Relaxed structures from a DFT study of interstitial O near the interface of amorphous HfO2 on amorphous In3GaZn2O8

They can include metastable forms and reference structures, such as a clean host or a free molecule. Learned potentials proposed many of the starting structures, and made any amorphous part.

A periodic cell (Ga10Hf40In30O161Zn20, charge -2), relaxed in HSE06:
261
Lattice="11 0 0 0 11 0 0 0 26.6804" pbc="T T T"
O 4.341 5.778 0.316
In 1.716 9.239 0.255
O 5.025 0.042 0.53
Ga 0.834 4.077 0.748
O 3.475 8.288 0.709
O 10.502 5.391 0.915
In 9.639 1.828 0.963
Zn 5.065 1.896 1.112
O 0.41 7.782 1.108
O 7.033 5.321 1.431
Zn 6.907 7.412 1.414
O 7.423 9.673 1.457
O 8.859 7.362 1.564
In 9.604 9.405 1.793
In 1.899 0.939 1.926
O 0.604 2.591 1.911
In 4.842 9.529 1.949
O 0.694 10.212 1.884
O 1.939 5.072 1.952
In 3.656 6.53 2.09
Zn 7.217 0.427 2.286
O 3.553 2.154 2.429
Zn 5.942 4.146 2.449
In 8.896 5.278 2.36
Ga 0.731 6.463 2.394
O 9.23 0.413 2.486
O 6.449 2.304 2.514
O 5.369 7.634 2.732
O 9.167 3.213 2.776
O 3.098 10.41 2.92
O 2.114 7.369 3.249
Zn 3.022 3.819 3.266
O 4.597 5.048 3.431
O 5.758 10.725 3.518
O 10.488 5.997 3.647
In 1.507 9.256 3.694
Zn 4.193 0.841 3.858
O 10.241 9.112 3.878
Zn 7.751 2.454 4.006
In 10.994 3.35 4.006
O 7.893 5.634 4.244
O 0.624 1.283 4.314
In 9.9 0.119 4.553
In 5.756 6.613 4.644
O 1.836 4.022 4.733
In 9.213 7.401 4.667
O 7.262 8.137 4.78
O 7.98 0.71 4.957
In 6.602 9.96 5.301
O 3.45 1.334 5.5
O 9.803 3.737 5.633
O 3.82 6.951 5.63
O 7.063 3.107 5.719
O 1.796 9.284 5.735
Ga 8.065 4.674 5.881
In 2.597 5.31 6.182
In 1.501 1.104 6.253
O 6.311 5.568 6.331
O 4.694 9.739 6.267
O 10.616 0.01 6.543
O 9.861 7.902 6.545
Ga 3.323 8.492 6.51
Ga 4.236 0.421 6.934
Zn 5.479 3.583 6.88
Zn 0.287 9.139 7.008
In 7.569 1.403 7.051
O 7.422 10.327 7.153
O 5.521 1.59 7.421
O 1.016 5.575 7.426
O 3.819 4.313 7.453
O 8.779 5.291 7.5
In 10.624 4.002 7.624
O 2.679 0.285 7.861
O 0.84 2.269 7.884
Ga 9.087 7.061 7.956
O 9.062 2.343 8.077
Zn 6.273 6.127 8.145
O 2.806 8.102 8.23
In 10.269 0.541 8.587
O 6.287 4.098 8.735
O 7.476 7.599 8.692
O 0.514 9.755 8.864
Zn 1.437 6.724 8.989
In 7.006 9.734 9.091
Zn 2.101 1.949 9.344
O 10.375 7.066 9.259
O 7.25 0.936 9.546
In 4.269 4.483 9.522
In 2.641 9.82 9.497
O 4.861 10.35 9.491
Zn 5.388 1.296 9.558
In 8.098 3.657 9.558
O 10.182 4.329 9.715
O 9.076 10.008 9.713
O 3.951 2.493 9.843
O 5.23 6.416 9.804
O 2.631 5.637 10.248
Ga 10.512 8.816 10.282
O 10.425 1.173 10.513
O 2.279 0.479 10.702
O 1.277 7.937 10.722
Ga 9.821 5.973 10.782
O 8.034 5.353 10.941
In 6.993 7.089 10.985
In 3.735 7.201 11.073
O 6.529 9.07 11.077
In 8.45 0.653 11.219
O 1.653 2.993 11.161
O 8.502 2.797 11.407
O 9.176 7.704 11.353
In 10.609 3.063 11.453
O 3.465 9.147 11.545
Ga 5.07 10.132 11.533
Zn 0.753 0.403 11.87
O 5.347 0.928 11.941
In 3.508 1.948 11.914
O 10.885 9.684 12.113
O 4.019 4.093 12.163
In 2.009 4.787 12.15
O 10.853 5.231 12.167
O 5.347 6.849 12.502
In 1.362 8.314 12.796
O 8.087 10.576 12.917
Zn 7.946 3.793 12.998
O 10.774 1.622 13.098
In 9.185 8.806 13.135
O 2.637 6.595 13.195
Ga 4.874 5.238 13.294
O 2.53 0.996 13.527
O 5.188 9.978 13.576
O 7.621 2.02 13.715
O 6.374 4.427 13.832
O 10.729 7.471 13.874
Zn 5.874 8.187 13.901
O 1.191 3.934 13.984
O 7.71 7.763 14.073
Hf 6.537 0.509 14.224
Zn 3.403 10.42 14.329
Zn 9.32 1.266 14.374
O 9.13 4.62 14.416
Hf 10.931 5.537 14.373
Hf 1.09 1.941 14.724
O 2.239 8.791 14.7
O 5.133 1.941 15.086
O 4.282 5.325 15.08
Hf 3.146 7.019 15.39
O 0.588 0.037 15.461
O 8.18 0.139 15.488
Zn 8.221 6.646 15.477
O 10.326 2.474 15.642
O 4.921 8.035 15.628
Hf 5.823 3.841 15.7
O 1.465 5.955 15.825
O 2.414 2.38 16.23
O 9.972 5.938 16.281
O 3.181 10.711 16.312
O 5.907 10.831 16.254
O 7.453 2.712 16.427
O 7.043 5.334 16.413
Hf 9.163 3.889 16.454
Hf 1.399 9.775 16.652
Hf 4.379 1.221 16.849
O 7.648 7.896 17.062
Hf 5.842 8.946 17.173
Hf 7.818 0.829 17.308
O 4.696 3.399 17.346
O 2.574 7.813 17.329
O 10.836 8.272 17.384
O 0.121 4.092 17.603
Hf 0.615 6.378 17.623
O 9.527 10.641 17.729
Hf 2.012 3.3 17.907
O 9.265 2.032 18.291
O 8.624 4.616 18.286
Hf 7.075 6.014 18.341
Hf 9.071 8.771 18.325
O 5.959 1.252 18.378
O 5.325 7.379 18.396
O 4.524 9.867 18.55
O 7.251 9.99 18.53
O 1.327 10.66 18.506
O 3.377 1.902 18.692
O 2.171 5.177 18.705
O 0.908 2.119 19.141
Hf 10.507 0.542 19.252
Hf 3.61 8.124 19.32
Hf 5.262 2.994 19.431
Hf 10.057 3.639 19.438
O 5.981 4.824 19.365
O 10.689 5.868 19.523
O 8.351 7.163 19.499
O 1.506 7.715 19.774
O 10.029 9.434 20.025
Hf 5.922 10.691 20.025
Hf 2.522 0.658 20.078
O 6.832 2.462 20.543
Hf 1.538 5.775 20.62
O 3.64 6.558 20.632
O 4.534 1.024 20.738
O 9.855 1.919 20.743
O 2.752 9.693 20.739
O 8.768 4.475 20.787
O 5.129 9.038 20.943
O 0.671 0.168 21.021
O 0.521 3.978 21.036
O 4.303 3.679 21.148
Hf 9.314 6.337 21.128
Hf 0.729 9.063 21.188
O 7.369 10.663 21.372
O 2.327 1.91 21.718
O 0.112 6.968 21.902
Hf 7.49 3.5 22.016
Hf 0.355 2.146 22.072
O 8.059 7.61 22.1
Hf 4.4 5.487 22.194
O 6.416 5.222 22.389
O 2.276 5.64 22.525
Hf 4.169 2.143 22.641
Hf 3.927 9.14 22.571
Hf 8.231 9.527 22.647
O 1.981 8.554 22.825
O 10.24 9.403 22.812
O 4.218 0.034 23.126
O 8.853 5.368 23.106
O 6.198 2.366 23.286
O 8.888 2.622 23.309
O 4.801 7.366 23.278
O 4.047 4.054 23.625
O 0.617 0.676 23.732
O 0.428 3.247 23.82
Hf 7.268 6.597 23.796
Hf 1.355 6.864 23.804
O 7.291 8.657 24.253
O 8.621 10.915 24.254
O 3.218 1.833 24.562
Hf 9.723 4.211 24.553
Hf 7.542 1.711 24.688
Hf 10.519 10.254 24.687
O 10.939 5.913 24.91
O 3.753 9.207 24.851
O 6.143 0.197 24.952
O 5.767 5.804 25.003
O 2.813 6.305 25.041
O 0.594 8.511 25.237
Hf 4.132 0.121 25.259
Hf 1.177 1.905 25.262
O 8.051 3.513 25.514
O 8.411 6.274 25.493
Hf 3.858 4.34 25.588
Hf 4.493 7.395 25.573
Hf 7.31 9.892 26.061
O 10.846 0.584 26.196
O 10.604 3.126 26.213
O 9.31 9.158 26.217
O 2.17 3.519 26.276
Zn 6.766 4.701 26.309
O 5.274 3.196 26.402
Hf 10.033 7.114 26.358
O 2.374 0.297 26.498
O 6.048 8.311 26.539
O 7.956 0.967 26.641

A periodic cell (Ga20Hf80In60O321Zn40, charge +2, net moment 2 μB), relaxed in HSE06:
521
Lattice="11 11 0 -11 11 0 0 0 26.6804" pbc="T T T"
O 4.345 5.807 0.325
In 1.708 9.253 0.259
O 4.347 16.78 0.333
In 1.723 20.239 0.263
O -5.951 11.018 0.525
O 5.043 11.044 0.535
O -7.519 8.287 0.728
O 3.469 8.305 0.717
Ga 0.831 4.077 0.756
Ga 0.833 15.077 0.751
O -0.489 5.399 0.924
In -1.354 12.822 0.939
O -0.49 16.394 0.912
In -1.357 1.823 0.951
O 0.402 7.796 1.124
Zn -5.955 12.866 1.108
Zn 5.065 12.901 1.109
O 0.419 18.777 1.116
O -3.967 5.306 1.435
Zn -4.1 7.39 1.426
Zn 6.909 7.421 1.418
O -3.965 16.335 1.418
O -3.581 9.678 1.477
O 7.437 9.669 1.468
O -2.147 7.357 1.573
O -2.134 18.363 1.585
In -1.395 9.401 1.782
In -1.38 20.401 1.789
O 0.616 2.586 1.923
O 0.695 10.228 1.896
In -9.093 11.93 1.938
In 1.91 11.953 1.913
O 0.603 13.593 1.913
O 0.702 21.204 1.901
O 1.942 5.08 1.954
In -6.15 9.519 1.961
In 4.837 9.537 1.954
O 1.945 16.064 1.967
In 3.645 6.551 2.095
In 3.663 17.53 2.11
Zn -3.787 11.426 2.292
Zn 7.213 11.416 2.279
Zn -5.108 15.136 2.342
In -2.105 16.275 2.337
In -2.099 5.265 2.353
Ga 0.723 6.463 2.402
O 3.561 13.164 2.441
Ga 0.738 17.456 2.401
O -1.761 11.417 2.457
O 9.243 11.411 2.483
O -7.438 13.135 2.464
O -4.555 13.297 2.477
O 6.45 13.289 2.507
Zn 5.939 15.136 2.456
O 5.368 7.646 2.748
O -1.814 3.202 2.768
O -5.621 7.63 2.773
O -1.819 14.223 2.769
O -7.889 10.405 2.948
O 3.102 10.423 2.928
Zn 3.023 3.83 3.234
O 2.105 7.364 3.279
Zn 3.013 14.826 3.276
O 2.117 18.353 3.283
O 4.605 5.049 3.411
O -5.253 10.714 3.549
O 5.756 10.719 3.545
O 4.602 16.04 3.458
O -0.516 5.987 3.66
In 1.511 9.261 3.678
O -0.497 16.947 3.652
In 1.528 20.246 3.7
O -0.764 9.112 3.881
Zn -6.82 11.84 3.899
Zn 4.198 11.857 3.85
Zn -3.257 13.489 3.919
O -0.738 20.088 3.896
In 0.016 3.298 4.001
Zn 7.778 13.424 3.953
In -0.004 14.386 3.997
O -3.109 5.614 4.243
O -3.088 16.629 4.248
O 0.693 1.232 4.33
O 0.631 12.315 4.328
In -1.072 11.134 4.491
In 9.939 11.11 4.517
In 5.751 6.585 4.616
In -1.786 18.383 4.636
O 1.848 3.985 4.721
In -5.247 6.562 4.671
In -1.782 7.394 4.652
O 7.262 8.101 4.845
O 1.842 15.003 4.772
O -3.742 8.075 4.9
O -3.016 11.694 4.86
O 8.002 11.659 4.927
In -4.411 9.919 5.285
In 6.601 9.93 5.304
O 3.445 12.315 5.517
O -1.206 3.609 5.63
O -7.477 12.265 5.612
O -3.967 14.12 5.649
O 3.807 6.912 5.677
O 1.807 9.352 5.738
O 7.053 14.07 5.666
O -1.216 14.692 5.654
O 3.817 17.914 5.699
Ga -2.909 4.621 5.833
O -9.17 9.322 5.769
Ga -2.927 15.665 5.865
In 2.568 5.258 6.17
In 1.499 12.063 6.243
In 2.611 16.256 6.227
O -4.695 5.47 6.35
O 4.709 9.701 6.327
In -9.444 11.977 6.275
O -4.679 16.553 6.319
O -6.24 9.686 6.42
O -1.089 7.883 6.54
Ga -7.664 8.476 6.545
Ga 3.302 8.479 6.494
O -0.41 11.031 6.534
O 10.615 10.965 6.532
O -1.128 18.796 6.554
In -3.362 12.422 6.814
Ga 4.236 11.398 6.913
In 7.614 12.405 6.914
Zn -5.518 14.598 6.857
Zn 5.492 14.567 6.864
Zn 0.245 20.098 6.946
Zn 0.268 9.182 6.975
O -3.561 10.37 7.139
Ga -6.676 11.393 7.056
O 7.416 10.343 7.188
O -2.183 5.24 7.44
O 5.559 12.55 7.406
O 3.81 4.275 7.454
O 0.993 5.445 7.455
O -5.36 12.598 7.492
O 3.824 15.233 7.51
O 1.019 16.455 7.505
In -0.428 3.885 7.649
In -0.41 14.929 7.628
O -2.231 16.187 7.566
O 0.837 2.152 7.916
Ga -1.808 6.96 7.908
O 2.711 11.286 7.92
O 0.794 13.198 7.945
O -8.242 11.217 7.982
Ga -1.899 17.965 7.959
O -1.951 2.255 8.08
Zn 6.163 6.169 8.084
O -2.007 13.269 8.066
Zn -4.604 5.969 8.173
O 2.74 8.116 8.22
O 2.8 19.068 8.269
In 10.281 11.534 8.568
In -0.717 11.604 8.589
O -3.428 7.469 8.705
O 7.49 7.535 8.718
O 6.334 15.016 8.827
O -4.761 15.189 8.759
O 0.426 20.695 8.841
Zn 1.465 6.671 8.922
In -4.004 9.489 8.941
O 0.423 9.778 8.889
Zn 1.463 17.681 8.981
In 7.011 9.707 9.087
O -0.565 6.974 9.273
Zn 2.159 12.9 9.319
O -0.616 17.953 9.298
Zn 5.422 12.301 9.415
Zn -8.867 12.871 9.36
In 4.226 4.454 9.512
In -8.508 9.725 9.55
In 2.599 9.778 9.535
O -5.742 10.525 9.55
Zn -5.407 12.455 9.518
In -2.993 14.585 9.536
O -2.047 10.058 9.617
O 4.962 10.372 9.586
In 4.31 15.434 9.553
O 9.023 9.993 9.742
In -2.984 3.282 9.754
O -0.982 4.183 9.782
O -5.704 6.382 9.816
O 5.164 6.47 9.771
O 7.279 12.137 9.756
O -7.015 13.437 9.883
O 3.983 13.421 9.893
O -1.004 15.172 9.88
O 2.607 5.626 10.234
Ga -0.483 8.747 10.247
O -3.693 12.801 10.304
O 2.662 16.639 10.254
Ga -0.537 19.769 10.262
O -0.594 1.144 10.527
O -0.776 12.272 10.592
O 1.336 8.03 10.715
O 2.216 11.444 10.727
O 1.289 19.019 10.731
Ga -1.204 5.856 10.759
O -8.713 11.402 10.761
Ga -1.199 16.9 10.811
In 6.929 7.043 10.858
In -3.995 7.009 11.014
In 3.687 7.18 11.133
O -4.309 9.037 11.119
O 6.632 9.056 11.14
In 3.792 18.16 11.094
O 1.627 2.925 11.171
O -2.985 5.235 11.178
In -2.563 11.338 11.177
O 1.677 13.976 11.159
O -3.007 16.262 11.22
O -1.82 7.647 11.282
In 8.532 11.51 11.29
O -1.876 18.63 11.312
O -7.361 9.136 11.37
Ga -5.787 10.121 11.486
In -0.408 2.983 11.577
O 3.541 9.156 11.566
Ga 5.15 10.101 11.551
In -0.314 14.053 11.615
O -2.512 2.647 11.769
Zn -10.261 11.353 11.882
Zn 0.681 11.389 11.858
In -7.456 12.886 11.917
In 3.537 12.887 11.918
O -0.251 9.684 12.038
O 4 4.03 12.131
In 1.994 4.745 12.097
O 4.062 15.041 12.1
In 2.071 15.777 12.132
O -0.245 20.654 12.094
O -0.148 5.2 12.16
O -5.602 11.848 12.237
O 5.39 11.851 12.247
O -0.125 16.205 12.177
O -5.624 6.731 12.532
O 5.355 6.736 12.489
O -2.817 13.755 12.548
In 1.313 8.328 12.783
In 1.271 19.301 12.807
Zn -2.949 4.168 12.912
O -2.942 10.638 13.032
O 2.584 6.57 13.14
In -1.887 8.733 13.083
O 8.04 10.582 13.054
O -0.241 12.568 13.15
In -1.932 19.721 13.078
O -0.196 1.496 13.17
Zn -3.098 16.337 13.231
O 2.548 17.586 13.187
Ga 4.856 5.118 13.286
Ga 4.989 16.072 13.269
O 2.576 11.973 13.541
O -5.809 9.819 13.638
O -8.396 11.99 13.565
O -3.17 13.295 13.587
O 5.242 9.805 13.68
O -0.304 7.484 13.84
O 6.398 15.077 13.812
O -4.599 15.335 13.825
O 1.24 14.906 13.945
O -3.272 18.338 13.935
O -0.354 18.465 13.871
O 1.212 3.917 13.952
O -3.288 7.646 14.042
Zn -5.137 8.029 13.98
Zn 5.87 7.974 13.96
Hf -4.658 11.381 14.229
Hf 6.342 11.408 14.233
Zn 3.387 10.35 14.319
Zn -7.623 10.36 14.336
O -1.798 4.558 14.417
Hf -0.04 5.563 14.367
O -1.758 15.611 14.425
Hf 0.019 16.567 14.415
O 2.235 8.765 14.628
O 2.233 19.762 14.632
Hf 1.189 2.021 14.694
Zn 9.795 11.72 14.741
Hf 1.19 13.003 14.706
Zn -1.216 11.7 14.787
O 4.258 5.301 15.04
O 4.313 16.301 14.991
O 5.191 12.922 15.103
O -5.762 12.959 15.075
Hf 3.138 18.002 15.35
Hf 3.116 7.011 15.364
O -10.507 10.941 15.394
O 0.503 10.949 15.366
O -2.938 11.357 15.431
O 8.061 11.477 15.384
Zn -2.736 6.712 15.583
O -0.545 2.428 15.689
O -6.105 7.975 15.674
O 4.914 7.962 15.662
O -0.563 13.431 15.667
Zn -2.659 17.766 15.692
O 1.464 5.923 15.808
Hf -5.171 14.927 15.775
Hf 5.811 14.901 15.786
O 1.509 16.898 15.851
O -1.008 5.952 16.237
O -5.198 10.764 16.162
O 5.853 10.768 16.183
O -8.525 13.401 16.223
O 2.449 13.375 16.234
O -7.892 10.741 16.285
O 3.118 10.715 16.271
O -0.96 16.964 16.282
Hf -1.743 3.86 16.444
O -4.076 5.462 16.396
O -3.505 13.812 16.37
O 7.474 13.819 16.397
O -4.042 16.473 16.419
Hf -1.735 14.87 16.46
Hf 1.376 9.738 16.695
Hf -9.623 9.751 16.698
Hf -6.663 12.242 16.831
Hf 4.332 12.212 16.859
O 7.659 8.024 17.005
O -3.358 7.956 17.053
O 2.475 7.852 17.239
Hf -5.192 8.945 17.206
Hf 5.797 8.948 17.204
Hf -3.21 11.936 17.335
Hf 7.78 11.939 17.327
O -6.317 14.419 17.346
O 4.64 14.4 17.345
O 2.479 18.848 17.25
O -0.207 8.299 17.377
O -0.205 19.312 17.393
O 0.137 4.135 17.594
Hf 0.628 6.416 17.638
O 0.147 15.114 17.603
O -1.518 10.707 17.678
O 9.464 10.715 17.675
Hf 0.669 17.448 17.679
Hf 2.015 3.335 17.908
Hf 2.028 14.332 17.92
O -1.76 2.108 18.246
O -2.362 4.68 18.211
O -1.747 13.103 18.238
O -2.363 15.666 18.224
Hf -1.958 8.827 18.344
O -5.061 12.281 18.308
O 5.941 12.282 18.324
Hf -3.921 6.034 18.36
O -5.688 7.404 18.435
O 5.329 7.404 18.44
Hf -3.936 17.02 18.389
Hf -1.956 19.841 18.358
O -6.502 9.902 18.532
O 4.49 9.909 18.526
O -3.78 10.047 18.508
O 7.212 10.036 18.527
O -9.714 10.696 18.48
O 1.295 10.688 18.469
O 2.18 5.203 18.698
O -7.636 12.906 18.671
O 3.363 12.89 18.681
O 2.19 16.197 18.724
O 0.897 2.159 19.121
O 0.909 13.15 19.135
Hf -0.514 0.596 19.236
Hf -0.506 11.585 19.237
O 5.977 15.818 19.328
Hf -0.947 3.705 19.439
Hf -7.364 8.163 19.416
Hf 3.641 8.167 19.436
Hf -0.938 14.698 19.445
O -5.012 15.809 19.372
O -0.308 5.903 19.504
O -2.65 7.212 19.498
Hf -5.763 13.992 19.456
Hf 5.241 14.006 19.457
O -0.306 16.895 19.509
O -2.652 18.208 19.484
O 1.516 18.736 19.741
O 1.533 7.746 19.761
O -0.971 9.504 19.993
Hf -5.105 10.709 20.033
Hf 5.896 10.711 20.04
O -0.979 20.516 20.003
Hf -8.501 11.697 20.092
Hf 2.502 11.697 20.104
O -4.169 13.431 20.504
O 6.828 13.452 20.515
Hf 1.54 5.802 20.636
O -1.165 1.97 20.706
O -2.288 4.525 20.727
O 3.644 6.557 20.658
O -8.282 9.735 20.746
O -6.483 12.05 20.72
O 4.518 12.051 20.73
O -1.165 12.963 20.701
O -2.284 15.521 20.733
Hf 1.539 16.798 20.651
O 3.632 17.577 20.674
O 2.722 9.738 20.758
O -5.931 9.04 20.91
O 5.065 9.036 20.909
O 0.491 4.016 21.031
O -10.36 11.211 21.003
O 0.64 11.204 21.005
O 0.49 15.013 21.039
Hf -1.693 6.362 21.143
Hf -1.69 17.361 21.144
Hf 0.712 9.092 21.199
O -6.689 14.693 21.165
O 4.301 14.701 21.156
Hf 0.714 20.096 21.195
O -3.676 10.636 21.377
O 7.319 10.646 21.39
O -8.694 12.944 21.719
O 2.304 12.941 21.726
O 0.117 6.996 21.878
O 0.118 18 21.878
Hf -3.515 14.492 21.987
Hf 7.495 14.499 22.002
Hf 0.324 2.169 22.084
O -2.954 7.616 22.104
Hf 0.32 13.162 22.084
O -2.953 18.624 22.092
Hf 4.4 5.498 22.246
Hf 4.401 16.502 22.243
O -4.583 5.217 22.396
O -4.58 16.217 22.397
O 2.264 5.649 22.536
O 2.263 16.646 22.546
Hf -7.094 9.148 22.608
Hf 3.902 9.159 22.616
Hf -2.788 9.529 22.667
Hf 8.221 9.536 22.667
Hf -6.844 13.159 22.665
Hf 4.16 13.163 22.662
O 1.967 8.576 22.831
O -0.772 9.408 22.795
O 1.969 19.574 22.822
O -0.764 20.415 22.796
O -2.133 5.369 23.078
O -6.791 11.044 23.121
O 4.218 11.053 23.126
O -2.123 16.387 23.076
O -2.099 2.627 23.282
O -6.197 7.382 23.279
O 4.797 7.389 23.274
O -4.801 13.365 23.255
O 6.202 13.371 23.262
O -2.1 13.633 23.265
O 4.043 15.059 23.644
O 0.606 0.692 23.722
O 4.044 4.055 23.652
O 0.599 11.689 23.717
O 0.43 3.263 23.823
Hf -3.727 6.591 23.807
Hf 1.354 6.875 23.826
O 0.43 14.262 23.817
Hf -3.72 17.595 23.8
Hf 1.36 17.879 23.832
O -2.375 10.921 24.239
O -3.712 8.652 24.27
O 7.302 8.651 24.266
O 8.628 10.92 24.253
Hf -1.278 15.225 24.547
Hf -1.279 4.227 24.557
O -7.783 12.831 24.571
O 3.214 12.837 24.564
Hf -0.482 10.258 24.684
Hf -3.451 12.704 24.664
Hf 7.544 12.711 24.676
Hf -0.474 21.261 24.689
O 3.752 9.223 24.849
O -0.057 5.92 24.915
O -7.248 9.208 24.851
O -4.859 11.205 24.94
O 6.148 11.2 24.945
O -0.057 16.922 24.908
O -5.234 5.813 25.007
O 5.766 5.824 24.998
O 2.818 6.321 25.045
O 2.818 17.318 25.054
O 0.59 8.516 25.241
O 0.601 19.517 25.241
Hf 1.177 1.914 25.262
Hf -6.867 11.122 25.266
Hf 4.14 11.137 25.271
Hf 1.175 12.912 25.254
O -2.955 3.513 25.49
O -2.573 6.247 25.484
O -2.962 14.512 25.472
O -2.574 17.248 25.487
Hf 3.849 4.362 25.618
Hf -6.498 7.4 25.596
Hf 4.5 7.413 25.586
Hf 3.852 15.347 25.611
Hf -3.702 9.903 26.08
Hf 7.315 9.902 26.072
O -0.141 0.581 26.195
O -0.399 3.131 26.216
O -1.699 9.16 26.217
O -0.141 11.578 26.187
O -0.403 14.129 26.203
O -1.685 20.156 26.219
O 2.167 3.522 26.285
Zn -4.237 4.689 26.311
O 2.166 14.518 26.281
Zn -4.218 15.713 26.291
Hf -0.969 7.118 26.366
O 5.271 14.195 26.4
Hf -0.96 18.116 26.362
O -8.613 11.296 26.515
O 2.384 11.305 26.505
O -5.743 14.238 26.469
O -4.949 8.309 26.563
O 6.048 8.326 26.552
O -3.038 11.968 26.616
O 7.961 11.967 26.633
